Relaxed surfaces of Cu2ZnSnS4 (I-42m)

Miller indices refer to the conventional cell with roughly a = 5.4 Å, c = 10.8 Å. A slab's termination, or an adsorbate's site, needn't be the most stable one. Unless it was free, the lattice is the bulk crystal's, which may come from another functional.

A (102) slab (18 Cu, 36 S, 9 Sn and 9 Zn atoms), relaxed in r2SCAN+rVV10 with the first 24 atoms held:
72
Lattice="5.382 0 0 0 15.2499 0 0 0 29.7159" pbc="T T F"
S 1.303 3.753 12.919
S 1.388 11.439 12.859
S 1.388 0.067 13.045
Cu 2.691 1.94 12.952
Sn 2.691 5.753 12.952
S 1.303 7.752 12.984
Cu 2.691 9.565 12.952
Zn 2.691 13.378 12.952
S 4.079 1.914 14.765
S 3.994 9.479 14.825
Cu 0 0.041 14.858
Zn 0 3.853 14.858
Cu 0 7.666 14.858
Sn 0 11.478 14.858
S 3.994 13.477 14.89
S 4.079 5.792 14.951
S 1.388 7.64 16.671
S 1.303 15.204 16.732
Sn 2.691 1.954 16.764
S 1.303 3.953 16.797
Cu 2.691 5.766 16.764
Zn 2.691 9.579 16.764
Cu 2.691 13.391 16.764
S 1.388 11.518 16.857
Sn 0.096 3.891 7.012
S 3.935 1.907 7.12
S 4.036 13.44 7.087
S 3.871 5.763 7.179
S 4.07 9.576 7.168
Cu 4.991 0.07 7.711
Cu 4.949 7.579 7.739
Zn 5.03 11.596 7.729
Cu 2.827 13.381 8.959
S 1.424 15.23 9.032
Zn 2.722 2.005 9.05
Cu 2.709 5.637 9.095
S 1.314 7.495 9.111
Sn 2.671 9.522 9.122
S 1.336 3.847 9.239
S 1.386 11.596 9.23
Sn 0.02 0.028 11.018
Cu 5.364 3.817 11.044
S 4.076 5.709 10.957
Zn 5.379 7.652 11.043
Cu 5.375 11.48 11.04
S 3.981 13.294 11.007
S 3.981 2.007 11.072
S 4.08 9.59 11.135
S 3.981 5.699 18.644
S 4.08 13.366 18.581
Zn 5.379 0.055 18.673
Cu 5.364 3.889 18.672
Sn 0.02 7.678 18.698
S 3.981 9.662 18.709
Cu 5.375 11.476 18.676
S 4.076 1.997 18.759
S 1.336 3.859 20.476
S 1.386 11.36 20.486
S 1.314 0.211 20.605
Cu 2.709 2.069 20.621
Sn 2.671 13.434 20.594
Zn 2.722 5.702 20.666
S 1.424 7.726 20.684
Cu 2.827 9.575 20.757
Cu 4.949 0.127 21.977
Cu 4.991 7.636 22.005
Zn 5.03 11.36 21.986
S 3.871 1.943 22.537
S 4.07 13.38 22.548
S 3.935 5.799 22.596
S 4.036 9.517 22.629
Sn 0.096 3.815 22.704
